Relaxed point defects in LiAl5Te2Sb4 (C2)

Each is one defect in a periodic cell, named by the atoms that it adds and removes. Nearby atoms may have rearranged, and its site needn't be the most stable one. Unless it was free, the lattice is the bulk crystal's, which may come from another functional.

One Te vacancy (Al20Li4Sb16Te7, charge +2), relaxed in r2SCAN+rVV10:
47
Lattice="4.1943 -9.1846 5.5191 4.1943 9.1846 5.5191 -5.4619 0 11.036" pbc="T T T"
Sb 0.611 -1.595 1.94
Al 1.796 -0.578 3.983
Al 4.203 -3.214 5.535
Sb 2.171 4.534 6.101
Sb 2.105 -1.753 6.319
Al -0.083 -3.181 6.974
Al 0.269 3.283 7.333
Sb -2.034 -1.538 7.548
Te 4.949 -4.815 7.562
Sb 4.935 1.406 7.566
Li 2.771 -6.289 8.202
Al 2.854 -0.07 8.242
Al 2.812 6.045 8.289
Te 0.7 -4.799 9.049
Sb 0.737 1.35 9.024
Al 5.695 -3.084 9.531
Al -1.349 -0.213 9.705
Al 5.475 2.914 9.693
Sb 3.522 -1.686 10.239
Te -3.286 1.437 10.36
Sb 3.482 4.496 10.368
Al 1.446 -3.126 11.005
Al 1.454 2.94 11.073
Te 6.181 1.404 11.699
Sb -0.565 4.534 11.708
Sb -0.645 -1.713 11.803
Al 4.196 -0.208 12.362
Al -2.542 2.915 12.359
Al -2.79 -3.185 12.458
Te 2.148 -4.698 13.089
Sb 2.163 1.373 13.092
Li 0.067 -6.325 13.798
Al 0.087 -0.125 13.801
Al 0.108 6.114 13.768
Te -2.034 -4.779 14.538
Sb 5.017 -1.549 14.463
Sb -2.005 1.414 14.507
Al 2.984 -3.065 15.161
Al 2.72 2.898 15.204
Sb 0.784 -1.695 15.826
Sb 0.74 4.519 15.845
Li -1.285 -9.11 16.506
Li 5.605 -0.015 16.541
Al -1.252 2.92 16.569
Te 3.482 1.431 17.212
Al 1.509 -0.196 17.917
Sb 2.28 -1.552 20.024

One Te vacancy (Al20Li4Sb16Te7, charge -2), relaxed in r2SCAN+rVV10:
47
Lattice="4.1943 -9.1846 5.5191 4.1943 9.1846 5.5191 -5.4619 0 11.036" pbc="T T T"
Sb 0.657 -1.528 2.046
Al 1.541 -0.209 4.178
Te -0.458 1.552 4.714
Al 4.377 -3.75 5.771
Sb 2.235 -1.868 6.235
Sb 2.238 4.513 6.261
Al 0.221 2.918 6.863
Al -0.033 -3.076 7.012
Sb -2.035 -1.445 7.615
Sb 4.888 1.325 7.578
Li 3.292 -5.895 8.023
Al 2.823 -0.244 8.259
Al 2.849 6.095 8.327
Te 0.779 -4.798 9.003
Sb 0.739 1.359 8.997
Al 5.951 -3.663 9.296
Al 5.397 2.921 9.67
Al -1.42 -0.042 9.795
Sb 3.719 -1.924 10.142
Sb 3.393 4.527 10.454
Te -3.292 1.716 10.593
Li 1.547 -9.109 10.972
Al 1.503 -3.139 11.007
Al 1.313 2.941 11.08
Te 6.204 1.515 11.733
Sb -0.634 -1.695 11.786
Sb -0.744 4.572 11.753
Al 4.276 -0.281 12.264
Al -2.828 -3.151 12.428
Al -3.149 3.676 12.79
Te 2.21 -4.77 13.042
Sb 2.162 1.302 13.028
Al 0.132 6.145 13.736
Li 0.03 -6.357 13.818
Al 0.015 -0.114 13.84
Te -2.138 -4.797 14.444
Sb -2.043 1.535 14.415
Sb 4.99 -1.538 14.469
Al 2.95 -3.081 15.111
Al 2.768 2.862 15.147
Sb 0.683 -1.809 15.823
Sb 0.768 4.494 15.808
Li -1.236 -9.088 16.507
Al -1.253 2.879 16.564
Te 3.452 1.36 17.186
Al 1.471 -0.3 17.91
Sb 2.238 -1.628 20.057

One Te vacancy (Al20Li4Sb16Te7, charge -1, atomic moments summing to 0.4 μB), loosely relaxed in r2SCAN+rVV10:
47
Lattice="4.1943 -9.1846 5.5191 4.1943 9.1846 5.5191 -5.4619 0 11.036" pbc="T T T"
Sb 0.661 -1.559 2.041
Al 1.497 -0.203 4.158
Te -0.488 1.527 4.728
Al 4.213 2.908 5.541
Al 4.308 -3.497 5.744
Sb 2.195 4.516 6.181
Sb 2.179 -1.79 6.263
Al 0.206 2.912 6.856
Al -0.059 -3.083 7.014
Sb -2.057 -1.451 7.619
Sb 4.899 1.362 7.593
Li 3.277 -5.949 8.073
Al 2.823 -0.188 8.281
Al 2.832 6.081 8.287
Te 0.778 -4.795 8.997
Sb 0.734 1.378 8.999
Al 5.809 -3.592 9.249
Al 5.432 2.925 9.703
Al -1.397 -0.063 9.789
Sb 3.678 -1.89 10.156
Sb 3.422 4.534 10.428
Te -3.328 1.656 10.58
Li 1.532 -9.125 10.983
Al 1.489 -3.151 11.012
Al 1.364 2.938 11.071
Te 6.23 1.491 11.744
Sb -0.689 4.554 11.741
Sb -0.633 -1.699 11.786
Al 4.288 -0.278 12.29
Al -2.803 -3.159 12.466
Al -2.991 3.455 12.703
Te 2.209 -4.773 13.045
Sb 2.182 1.314 13.034
Li 0.05 -6.352 13.821
Al 0.036 -0.105 13.807
Al 0.133 6.121 13.755
Te -2.082 -4.782 14.525
Sb 4.996 -1.549 14.48
Sb -2.021 1.501 14.463
Al 2.966 -3.102 15.105
Al 2.774 2.868 15.159
Sb 0.727 -1.767 15.81
Sb 0.783 4.498 15.839
Te 3.467 1.377 17.201
Al 1.475 -0.255 17.899
Sb 2.189 -1.681 19.999
Li 2.923 0.012 22.014

One Te vacancy (Al20Li4Sb16Te7, charge -3, atomic moments summing to 0.4 μB), loosely relaxed in r2SCAN+rVV10:
47
Lattice="4.1943 -9.1846 5.5191 4.1943 9.1846 5.5191 -5.4619 0 11.036" pbc="T T T"
Sb 0.643 -1.528 2.058
Al 1.493 -0.176 4.19
Te -0.489 1.603 4.695
Li -2.635 0.071 5.457
Al 4.19 2.895 5.518
Al 4.373 -3.723 6.029
Sb 2.199 -1.796 6.225
Sb 2.202 4.557 6.153
Al 0.232 2.943 6.851
Al -0.028 -3.084 6.977
Sb -2.058 -1.506 7.589
Sb 4.895 1.343 7.572
Li 3.481 -5.748 8.012
Al 2.806 -0.208 8.267
Al 2.833 6.068 8.282
Te 0.803 -4.779 8.999
Sb 0.734 1.374 8.985
Al 5.733 -3.691 9.097
Al -1.398 -0.1 9.745
Al 5.46 2.928 9.661
Sb 3.688 -1.838 10.193
Sb 3.427 4.506 10.412
Te -3.286 1.586 10.531
Al 1.499 -3.112 11.018
Al 1.355 2.931 11.075
Sb -0.708 4.51 11.742
Sb -0.642 -1.702 11.793
Te 6.235 1.559 11.768
Al 4.271 -0.218 12.3
Al -2.832 -3.157 12.474
Al -3.107 3.488 12.72
Te 2.219 -4.758 13.048
Sb 2.162 1.324 13.075
Al 0.084 6.116 13.736
Li 0.03 -6.335 13.846
Al 0.043 -0.166 13.878
Sb -2.001 1.469 14.43
Te -2.101 -4.738 14.518
Sb 4.994 -1.544 14.473
Al 2.961 -3.097 15.14
Al 2.779 2.907 15.167
Sb 0.764 4.514 15.833
Sb 0.688 -1.853 15.867
Te 3.472 1.389 17.2
Al 1.483 -0.286 17.898
Sb 2.153 -1.694 20.024
Li 2.912 0.032 21.995

One Sb vacancy (Al20Li4Sb15Te8, charge +3), relaxed in r2SCAN+rVV10:
47
Lattice="4.1943 -9.1846 5.5191 4.1943 9.1846 5.5191 -5.4619 0 11.036" pbc="T T T"
Al 1.613 0.215 4.626
Te -0.595 1.504 4.829
Al 4.215 2.924 5.557
Li 4.162 9.031 5.723
Sb 2.152 4.512 6.085
Sb 2.083 -1.766 6.254
Al 0.129 2.968 6.897
Al -0.129 -3.134 6.978
Te 4.932 -4.746 7.487
Sb -2.093 -1.536 7.539
Sb 4.894 1.341 7.546
Li 2.811 -6.252 8.204
Al 2.78 -0.11 8.267
Al 2.364 5.761 8.374
Te 0.693 -4.766 8.991
Sb 0.708 1.405 8.973
Al 5.713 -3.102 9.5
Al -1.35 -0.179 9.649
Al 5.469 2.844 9.644
Sb 3.544 -1.725 10.225
Sb 3.527 4.487 10.37
Te -3.377 1.306 10.477
Al 1.486 -3.181 11.001
Al 1.443 2.925 11.021
Li 1.449 -9.122 11.068
Te 6.216 1.408 11.689
Sb -0.562 4.529 11.663
Sb -0.555 -1.635 11.771
Al -2.253 -3.55 12.255
Al 4.214 -0.199 12.302
Al -2.581 2.968 12.318
Sb 2.184 1.379 13.04
Te 2.182 -4.737 13.069
Al 0.077 6.122 13.723
Al 0.145 -0.115 13.84
Li 0.126 -6.371 13.879
Sb -1.916 1.465 14.44
Sb 5.012 -1.456 14.481
Te -2.032 -4.768 14.564
Al 3.017 -3.109 15.087
Al 2.765 2.88 15.152
Sb 0.881 -1.668 15.829
Sb 0.728 4.491 15.774
Al -1.206 -3.105 16.529
Te 3.477 1.486 17.227
Al 1.552 -0.173 17.953
Sb 2.297 -1.549 20.075

One Sb vacancy (Al20Li4Sb15Te8, charge -3), loosely relaxed in r2SCAN+rVV10:
47
Lattice="4.1943 -9.1846 5.5191 4.1943 9.1846 5.5191 -5.4619 0 11.036" pbc="T T T"
Sb 0.676 -1.516 2.21
Al 1.513 -0.252 4.426
Te -0.5 1.431 4.919
Al 4.142 -3.142 5.532
Li 4.162 -9.168 5.584
Al 4.169 2.884 5.635
Sb 2.124 4.572 6.095
Sb 2.256 -1.668 6.687
Al 0.006 -3.142 6.905
Al 0.195 2.945 6.978
Te 4.986 -4.805 7.476
Sb -2.027 -1.563 7.529
Sb 4.729 1.214 7.68
Al 2.765 6.106 8.218
Li 2.834 -6.297 8.324
Sb 0.907 1.304 8.941
Te 0.629 -4.794 8.995
Al 5.565 -2.963 9.483
Al -1.265 -0.076 9.615
Al 5.462 2.919 9.562
Al 3.449 -1.441 9.691
Te -3.327 1.461 10.322
Sb 3.455 4.53 10.312
Al 1.546 -2.891 10.742
Al 1.385 2.94 10.95
Sb -0.583 4.588 11.646
Sb -0.663 -1.668 11.721
Te 6.177 1.543 11.676
Al 4.083 -0.158 11.91
Al -2.534 2.911 12.36
Al -2.816 -3.084 12.47
Te 2.219 -4.615 12.87
Sb 2.133 1.429 13.026
Li 0.167 -6.209 13.708
Al 0.077 -0.108 13.759
Al 0.12 6.102 13.775
Sb 4.898 -1.458 14.192
Te -2.013 -4.73 14.495
Sb -1.986 1.397 14.537
Al 2.966 -3.073 14.993
Al 2.694 2.91 15.177
Sb 0.8 -1.677 15.804
Sb 0.707 4.513 15.901
Li 5.644 -0.075 16.415
Te 3.505 1.425 17.178
Al 1.459 -0.111 17.947
Sb 2.299 -1.554 20.008

One Sb vacancy (Al20Li4Sb15Te8, charge -1), relaxed in r2SCAN+rVV10:
47
Lattice="4.1943 -9.1846 5.5191 4.1943 9.1846 5.5191 -5.4619 0 11.036" pbc="T T T"
Li 0.094 -0.348 0.419
Al 0.956 -0.435 3.989
Te -0.549 1.609 4.916
Al 4.039 2.848 5.426
Sb 2.104 -1.672 6.204
Sb 2.33 4.688 6.338
Al 0.281 3.067 6.914
Al -0.008 -3.144 6.997
Te 4.976 -4.732 7.494
Sb 4.885 1.401 7.547
Sb -2.062 -1.579 7.551
Li 2.828 -6.27 8.245
Al 2.812 -0.121 8.262
Al 3.744 6.559 8.263
Sb 0.732 1.41 8.987
Te 0.681 -4.791 9.051
Al 5.725 -3.169 9.649
Al -1.334 -0.221 9.703
Al 5.554 2.895 9.686
Sb 3.487 -1.735 10.284
Sb 3.64 4.635 10.289
Te -3.397 1.315 10.424
Al 1.543 3.025 10.947
Li 1.507 -9.13 11.011
Al 1.327 -3.134 11.083
Te 6.27 1.353 11.69
Sb -0.553 4.512 11.654
Sb -0.893 -1.794 11.84
Al 4.253 -0.227 12.414
Al -2.553 2.872 12.37
Al -3.371 -3.204 12.518
Sb 2.151 1.381 12.995
Te 2.239 -4.702 13.09
Al -0.003 -0.122 13.743
Li 0.124 -6.334 13.807
Al 0.088 6.047 13.777
Sb 5.321 -1.577 14.414
Te -2.018 -4.749 14.472
Sb -2.215 1.219 14.456
Al 3.169 -3.049 15.056
Al 2.71 2.861 15.163
Sb 0.902 -1.665 15.756
Sb 0.671 4.392 15.81
Al -1.234 -3.123 16.491
Te 3.472 1.41 17.202
Al 1.491 -0.194 17.948
Sb 2.282 -1.565 20.082

One Sb vacancy (Al20Li4Sb15Te8, charge -2, atomic moments summing to 0.4 μB), relaxed in r2SCAN+rVV10:
47
Lattice="4.1943 -9.1846 5.5191 4.1943 9.1846 5.5191 -5.4619 0 11.036" pbc="T T T"
Li 0.134 -0.441 0.543
Al 1.087 -0.549 3.749
Te -0.513 1.469 4.862
Al 4.122 2.919 5.426
Sb 2.091 -1.667 6.147
Sb 2.256 4.627 6.289
Al 0.226 2.995 6.831
Al -0.016 -3.127 6.968
Te 4.985 -4.76 7.518
Sb 4.887 1.417 7.544
Sb -2.065 -1.571 7.56
Al 2.802 -0.12 8.216
Al 3.514 6.464 8.178
Li 2.831 -6.311 8.278
Te 0.701 -4.765 9.029
Sb 0.728 1.416 8.965
Al 5.744 -3.157 9.63
Al -1.304 -0.226 9.716
Al 5.543 2.905 9.694
Sb 3.525 -1.71 10.251
Sb 3.596 4.614 10.29
Te -3.391 1.285 10.465
Li 1.48 -9.145 11.001
Al 1.527 3.006 10.958
Al 1.38 -3.107 11.059
Te 6.291 1.347 11.683
Sb -0.555 4.517 11.658
Sb -0.805 -1.782 11.841
Al 4.252 -0.211 12.401
Al -2.521 2.859 12.391
Al -3.406 -2.937 12.663
Sb 2.175 1.402 13.021
Te 2.217 -4.729 13.064
Al 0.043 -0.109 13.748
Li 0.093 -6.335 13.848
Al 0.103 6.042 13.802
Sb 5.214 -1.595 14.424
Te -2.041 -4.725 14.496
Sb -2.127 1.268 14.493
Al 3.099 -3.069 15.057
Al 2.695 2.927 15.178
Sb 0.863 -1.679 15.785
Sb 0.73 4.518 15.918
Al -1.257 -3.151 16.53
Te 3.463 1.434 17.204
Al 1.494 -0.189 17.958
Sb 2.305 -1.548 20.1

One Sb vacancy (Al20Li4Sb15Te8, charge -4, atomic moments summing to 0.3 μB), loosely relaxed in r2SCAN+rVV10:
47
Lattice="4.1943 -9.1846 5.5191 4.1943 9.1846 5.5191 -5.4619 0 11.036" pbc="T T T"
Sb 0.645 -1.528 2.115
Al 1.473 -0.277 4.328
Te -0.508 1.447 4.899
Al 4.117 -3.115 5.523
Al 4.182 2.903 5.608
Sb 2.126 4.563 6.102
Sb 2.226 -1.602 6.594
Al 0.022 -3.115 6.903
Al 0.216 2.913 7.001
Te 4.961 -4.758 7.49
Sb -2.032 -1.559 7.539
Sb 4.716 1.229 7.641
Al 2.773 6.08 8.226
Li 2.819 -6.289 8.291
Te 0.658 -4.745 9.016
Sb 0.96 1.252 8.959
Al 5.461 -2.89 9.582
Al -1.23 -0.112 9.638
Al 5.448 2.888 9.572
Al 3.386 -1.309 9.651
Te -3.286 1.456 10.326
Sb 3.471 4.528 10.327
Al 1.687 -2.856 10.817
Li 8.352 0.026 11.034
Al 1.418 2.912 10.967
Sb -0.622 -1.699 11.74
Te 6.158 1.49 11.675
Sb -0.569 4.558 11.652
Al 4.092 -0.31 11.956
Al -2.811 -3.079 12.449
Al -2.561 2.94 12.371
Te 2.228 -4.661 12.941
Sb 2.173 1.39 13.037
Li 0.135 -6.216 13.73
Al 0.072 -0.095 13.753
Al 0.107 6.114 13.766
Sb 4.928 -1.488 14.285
Te -2.043 -4.727 14.496
Sb -2.006 1.403 14.517
Al 2.975 -3.092 15.028
Al 2.721 2.934 15.144
Sb 0.794 -1.679 15.787
Sb 0.722 4.525 15.875
Li 5.654 -0.04 16.452
Te 3.48 1.445 17.175
Al 1.438 -0.116 17.93
Sb 2.259 -1.571 19.987

One Li vacancy (Al20Li3Sb16Te8, charge -1), relaxed in r2SCAN+rVV10:
47
Lattice="4.1943 -9.1846 5.5191 4.1943 9.1846 5.5191 -5.4619 0 11.036" pbc="T T T"
Sb 0.661 -1.552 2.058
Al 1.389 -0.168 4.188
Te -0.534 1.556 4.705
Li -2.648 0.059 5.489
Al 4.198 -3.191 5.561
Sb 2.176 4.522 6.179
Sb 2.096 -1.712 6.276
Al 0.191 2.877 6.816
Al -0.043 -3.188 7.022
Te 4.844 -4.85 7.556
Sb -2.048 -1.569 7.557
Sb 4.915 1.39 7.572
Al 2.829 -0.123 8.276
Al 2.831 6.085 8.278
Te 0.818 -4.852 8.997
Sb 0.743 1.39 8.98
Al 5.703 -3.184 9.533
Al -1.303 -0.207 9.686
Al 5.47 2.874 9.738
Sb 3.561 -1.71 10.276
Te -3.287 1.412 10.385
Sb 3.484 4.518 10.373
Al 1.461 -3.19 10.993
Al 1.447 2.941 11.037
Li 8.305 0.054 11.067
Sb -0.587 4.526 11.709
Sb -0.614 -1.725 11.793
Te 6.194 1.553 11.848
Al 4.27 -0.169 12.368
Al -2.597 2.94 12.407
Al -2.798 -3.137 12.502
Te 2.232 -4.776 13.034
Sb 2.177 1.385 13.077
Li 0.099 -6.315 13.794
Al 0.097 -0.116 13.795
Al 0.101 6.099 13.795
Sb 5.002 -1.549 14.497
Sb -1.982 1.388 14.511
Te -2.034 -4.779 14.556
Al 2.999 -3.134 15.089
Al 2.797 2.94 15.18
Sb 0.81 -1.725 15.795
Sb 0.787 4.524 15.88
Al -1.25 2.943 16.553
Te 3.484 1.41 17.202
Al 1.499 -0.209 17.904
Sb 2.249 -1.568 20.031

One Al vacancy (Al19Li4Sb16Te8, charge -3), loosely relaxed in r2SCAN+rVV10:
47
Lattice="4.1943 -9.1846 5.5191 4.1943 9.1846 5.5191 -5.4619 0 11.036" pbc="T T T"
Sb 0.677 -1.548 2.073
Al 1.549 -0.118 4.143
Te -0.534 1.432 4.858
Li -2.714 -0.014 5.526
Al 4.208 -3.164 5.616
Sb 2.181 4.515 6.154
Sb 2.102 -1.68 6.257
Al -0.056 -3.129 6.949
Al 0.194 2.922 6.882
Te 4.97 -4.771 7.504
Sb -2.068 -1.601 7.58
Sb 4.913 1.389 7.563
Li 2.87 -6.244 8.272
Al 2.818 -0.106 8.286
Al 2.853 6.072 8.26
Te 0.698 -4.767 9.039
Sb 0.741 1.388 9.006
Al 5.687 -3.183 9.492
Al -1.408 -0.152 9.676
Al 5.489 2.91 9.688
Sb 3.556 -1.704 10.288
Sb 3.483 4.496 10.369
Te -3.177 1.485 10.469
Li -5.343 0.034 10.973
Al 1.463 -3.151 11.069
Al 1.363 3.018 11.061
Te 6.228 1.404 11.704
Sb -0.621 -1.685 11.79
Sb -0.798 4.336 11.774
Al 4.21 -0.188 12.406
Al -2.789 -3.135 12.477
Te 2.22 -4.766 13.074
Sb 2.146 1.397 13.07
Al 0.076 6 13.66
Li 0.133 -6.413 13.874
Al 0.009 -0.066 13.85
Sb -2.037 1.541 14.311
Sb 5.006 -1.582 14.493
Te -2.009 -4.763 14.562
Al 3.053 -3.196 15.24
Al 2.706 2.92 15.197
Sb 0.824 -1.718 15.782
Sb 0.721 4.522 15.879
Al -1.294 2.843 16.477
Te 3.464 1.422 17.208
Al 1.49 -0.236 17.916
Sb 2.28 -1.601 20.018

One Al vacancy (Al19Li4Sb16Te8, charge -2, atomic moments summing to 0.5 μB), loosely relaxed in r2SCAN+rVV10:
47
Lattice="4.1943 -9.1846 5.5191 4.1943 9.1846 5.5191 -5.4619 0 11.036" pbc="T T T"
Sb 0.675 -1.529 2.054
Al 1.538 -0.088 4.115
Te -0.541 1.443 4.838
Li -2.719 -0.009 5.515
Al 4.175 -3.164 5.612
Sb 2.074 -1.666 6.231
Sb 2.186 4.517 6.16
Al -0.085 -3.125 6.946
Al 0.193 2.921 6.869
Te 5.058 -4.732 7.491
Sb -2.133 -1.625 7.562
Sb 4.913 1.372 7.579
Li 2.918 -6.2 8.253
Al 2.824 -0.133 8.274
Al 2.846 6.073 8.256
Te 0.704 -4.757 9.014
Sb 0.73 1.347 8.967
Al 5.692 -3.159 9.521
Al -1.412 -0.186 9.672
Al 5.47 2.889 9.71
Sb 3.547 -1.709 10.294
Sb 3.455 4.498 10.367
Te -3.041 1.589 10.541
Li -5.289 0.113 10.97
Al 1.392 2.91 11.033
Al 1.451 -3.156 11.056
Te 6.239 1.403 11.729
Sb -0.712 4.363 11.724
Sb -0.63 -1.699 11.795
Al 4.225 -0.213 12.418
Al -2.794 -3.14 12.499
Te 2.191 -4.798 13.048
Sb 2.166 1.375 13.082
Al 0.011 -0.062 13.833
Al 0.016 5.988 13.766
Li 0.11 -6.447 13.902
Sb -2.004 1.574 14.321
Sb 4.987 -1.619 14.521
Te -2.034 -4.778 14.574
Al 2.957 -3.204 15.161
Al 2.725 2.925 15.191
Sb 0.784 -1.713 15.777
Sb 0.73 4.498 15.913
Al -1.289 2.837 16.514
Te 3.467 1.423 17.205
Al 1.496 -0.233 17.901
Sb 2.272 -1.552 20.044

One interstitial Te atom (Al20Li4Sb16Te9, charge -2), relaxed in r2SCAN+rVV10:
49
Lattice="4.1943 -9.1846 5.5191 4.1943 9.1846 5.5191 -5.4619 0 11.036" pbc="T T T"
Sb 0.792 -1.617 2.008
Al 1.528 -0.173 4.097
Te -0.384 1.47 4.89
Al 3.913 -3.425 5.495
Sb 2.007 -1.724 6.199
Sb 2.245 4.354 6.165
Al -0.271 -3.007 6.724
Al 0.234 2.911 7.035
Te 4.818 -4.951 7.533
Sb -2.258 -1.513 7.582
Sb 4.762 1.217 7.618
Al 2.906 6.05 8.109
Li 2.568 -6.429 8.357
Al 2.721 -0.319 8.351
Te 0.579 -4.582 8.583
Sb 0.71 1.264 9.072
Al 5.594 -3.358 9.632
Al -1.307 -0.345 9.744
Al 5.322 2.792 9.679
Sb 3.379 4.491 10.233
Sb 3.407 -1.983 10.325
Te -3.261 1.359 10.401
Li 8.359 -0.048 11.009
Al 1.384 -3.662 11.108
Al 1.398 2.907 11.056
Li 1.526 -8.845 11.186
Te 0.524 -6.122 11.633
Te 6.141 1.323 11.65
Sb -0.526 -1.894 11.807
Sb -0.56 4.595 11.782
Al 4.195 -0.348 12.347
Al -2.55 2.934 12.37
Al -2.709 -3.261 12.505
Sb 2.195 1.319 13.066
Te 2.78 -4.391 13.49
Al 0.142 -0.254 13.812
Al 0.098 5.951 13.961
Li 0.552 -5.789 14.255
Sb -1.88 1.364 14.429
Te -2.143 -5.029 14.519
Sb 5.353 -1.371 14.483
Al 2.961 2.775 15.227
Al 3.206 -2.515 15.558
Sb 0.51 -1.991 15.823
Sb 0.892 4.317 15.952
Al -1.187 2.795 16.551
Te 3.046 0.217 16.682
Al 1.101 -0.647 18.067
Sb 2.149 -1.806 20.162

One interstitial Te atom (Al20Li4Sb16Te9, charge -1, atomic moments summing to 0.5 μB), relaxed in r2SCAN+rVV10:
49
Lattice="4.1943 -9.1846 5.5191 4.1943 9.1846 5.5191 -5.4619 0 11.036" pbc="T T T"
Sb 0.73 -1.614 2.037
Al 1.514 -0.195 4.113
Te -0.441 1.411 4.867
Al 4.053 -3.347 5.522
Li 4.174 9.141 5.518
Sb 2.085 -1.707 6.217
Sb 2.243 4.364 6.178
Al -0.208 -2.981 6.738
Al 0.278 2.818 6.964
Te 4.877 -4.926 7.543
Sb -2.231 -1.502 7.558
Sb 4.761 1.28 7.652
Al 2.86 6.038 8.169
Li 2.67 -6.4 8.314
Al 2.744 -0.288 8.369
Te 0.637 -4.599 8.594
Sb 0.702 1.252 9.058
Al 5.614 -3.334 9.647
Al -1.322 -0.343 9.743
Al 5.367 2.815 9.733
Sb 3.418 -1.961 10.33
Sb 3.41 4.493 10.276
Te -3.272 1.341 10.414
Al 1.349 -3.609 11.04
Al 1.435 2.879 11.022
Li 1.435 -8.888 11.154
Te 0.41 -6.225 11.661
Te 6.154 1.303 11.69
Sb -0.562 -1.888 11.82
Sb -0.54 4.485 11.806
Al 4.189 -0.353 12.367
Al -2.543 2.868 12.402
Al -2.757 -3.236 12.526
Sb 2.208 1.337 13.031
Te 2.687 -4.549 13.331
Al 0.176 -0.235 13.795
Al 0.102 5.985 13.911
Li 0.463 -5.838 14.272
Sb 5.23 -1.438 14.544
Sb -1.877 1.326 14.471
Te -2.121 -4.949 14.564
Al 2.891 2.899 15.144
Al 3.21 -2.931 15.371
Sb 0.708 -1.913 15.837
Sb 0.852 4.391 15.936
Al -1.18 2.815 16.553
Te 2.881 0.533 16.667
Al 1.121 -0.554 18.159
Sb 2.184 -1.781 20.18

One interstitial Sb atom (Al20Li4Sb17Te8, charge +1), loosely relaxed in r2SCAN+rVV10:
49
Lattice="4.1943 -9.1846 5.5191 4.1943 9.1846 5.5191 -5.4619 0 11.036" pbc="T T T"
Sb 0.705 -1.578 2.086
Al 1.502 -0.28 4.208
Te -0.424 1.39 4.865
Al 4.218 -3.181 5.56
Al 4.196 2.865 5.57
Li 4.156 9.133 5.58
Sb 2.195 4.482 6.194
Sb 2.157 -1.739 6.344
Al 0.093 -3.283 6.917
Al 0.223 2.898 6.878
Te 4.988 -4.781 7.564
Sb 4.834 1.29 7.607
Sb -1.936 -1.87 7.771
Li 2.927 -6.326 8.317
Al 3.007 5.945 8.279
Al 2.777 -0.16 8.383
Sb 0.722 1.383 9.011
Te 0.733 -4.849 9.065
Al 5.736 -3.152 9.621
Al -1.302 -0.175 9.72
Al 5.505 2.823 9.679
Sb 3.554 -1.755 10.36
Te -3.329 1.339 10.418
Sb 3.518 4.406 10.386
Li 1.19 -7.465 10.969
Al 1.462 -3.207 11.076
Al 1.461 2.882 11.071
Sb -0.59 4.425 11.718
Sb -0.629 -1.753 11.786
Te 6.24 1.42 11.762
Al 4.254 -0.167 12.41
Al -2.56 2.83 12.43
Al -2.8 -3.187 12.485
Te 2.178 -4.901 13.023
Sb 2.176 1.347 13.12
Al -0.061 6.102 13.712
Al 0.094 -0.172 13.795
Li 0.088 -6.294 13.952
Sb 5.008 -1.855 14.326
Sb -1.953 1.333 14.549
Te -2.047 -4.753 14.607
Al 2.948 -3.275 15.129
Al 2.574 3.062 15.115
Sb 0.828 -1.773 15.77
Sb 0.588 4.597 15.851
Sb 4.697 -0.804 16.897
Te 2.857 1.946 17.432
Al 1.447 -0.276 17.881
Sb 2.214 -1.512 20.042

One interstitial Sb atom (Al20Li4Sb17Te8, charge +3), relaxed in r2SCAN+rVV10:
49
Lattice="4.1943 -9.1846 5.5191 4.1943 9.1846 5.5191 -5.4619 0 11.036" pbc="T T T"
Sb 0.658 -1.552 2.042
Al 1.608 -0.196 4.137
Te -0.484 1.421 4.875
Sb -1.083 -1.531 4.966
Li 4.181 -9.135 5.536
Sb 2.135 4.401 6.021
Sb 2.169 -1.713 6.31
Al 0.167 2.939 6.972
Al 0.117 -3.312 7.132
Te 4.955 -4.761 7.532
Sb 4.869 1.407 7.563
Sb -1.984 -1.74 7.76
Al 2.876 5.887 8.07
Li 2.876 -6.313 8.275
Al 2.836 -0.098 8.319
Sb 0.789 1.425 9.034
Te 0.805 -4.869 9.177
Al 5.726 -3.104 9.537
Al 5.549 2.958 9.609
Al -1.266 -0.074 9.738
Sb 3.584 -1.679 10.316
Te -3.309 1.431 10.364
Sb 3.516 4.49 10.398
Al 1.497 -3.113 11.083
Al 1.469 2.942 11.099
Te 6.268 1.536 11.668
Sb -0.555 4.508 11.729
Sb -0.623 -1.689 11.765
Al 4.291 -0.024 12.305
Al -2.566 2.926 12.362
Al -2.767 -3.121 12.49
Te 2.252 -4.706 13.097
Sb 2.224 1.416 13.133
Li 0.151 -6.225 13.848
Al 0.148 -0.12 13.758
Al -0.02 6.05 13.815
Sb 4.983 -1.707 14.31
Sb -1.893 1.42 14.439
Te -1.987 -4.716 14.52
Al 2.937 -3.153 15.213
Al 2.725 2.959 15.242
Sb 0.823 -1.663 15.807
Sb 0.751 4.562 15.9
Al -1.217 2.905 16.518
Al -1.225 -3.165 16.553
Li 5.307 0.147 16.681
Te 3.313 1.568 17.355
Al 1.437 -0.186 17.948
Sb 2.264 -1.505 20.053

One interstitial Sb atom (Al20Li4Sb17Te8, charge -1), loosely relaxed in r2SCAN+rVV10:
49
Lattice="4.1943 -9.1846 5.5191 4.1943 9.1846 5.5191 -5.4619 0 11.036" pbc="T T T"
Sb 0.659 -1.427 2.039
Al 1.522 -0.203 4.204
Te -0.44 1.429 4.941
Li -2.672 0.058 5.543
Sb 2.239 -1.776 6.276
Sb 2.262 4.557 6.393
Te 4.302 -5.742 6.805
Al 0.233 2.965 6.926
Al 0.061 -3.152 6.987
Sb -1.968 -1.598 7.506
Sb 4.967 1.407 7.474
Al 2.936 -0.124 8.231
Li 2.425 -6.776 8.371
Al 2.911 6.176 8.392
Sb 0.887 1.384 8.958
Te 0.719 -4.798 9.053
Al -1.149 -0.231 9.587
Al 5.55 2.963 9.558
Al 5.829 -2.808 10.119
Te -3.028 1.424 10.263
Sb 3.456 -1.656 10.35
Sb 3.634 4.554 10.384
Al 1.595 2.986 10.956
Al 1.456 -3.205 11.068
Te 6.016 1.246 11.492
Sb -0.458 4.493 11.602
Sb -0.603 -1.69 11.754
Al -2.833 -3.04 12.416
Al 4.05 -0.185 12.449
Al -2.598 3.056 12.36
Te 2.243 -4.768 13.077
Sb 2.134 1.515 13.097
Al 0.077 -0.027 13.728
Al 0.141 6.109 13.701
Li 0.075 -6.31 13.799
Te -2.023 -4.662 14.379
Sb -2.007 1.473 14.448
Sb 5.018 -1.493 14.513
Al 3.019 -3.08 15.102
Al 2.707 2.995 15.223
Sb 0.8 -1.667 15.68
Sb 0.727 4.604 15.841
Al -1.263 2.98 16.502
Li -1.109 -8.817 16.65
Al -1.13 -3.297 16.664
Te 3.499 1.459 17.17
Al 1.536 -0.209 17.846
Sb 0.641 -3.664 18.784
Sb 2.457 -1.358 20.081
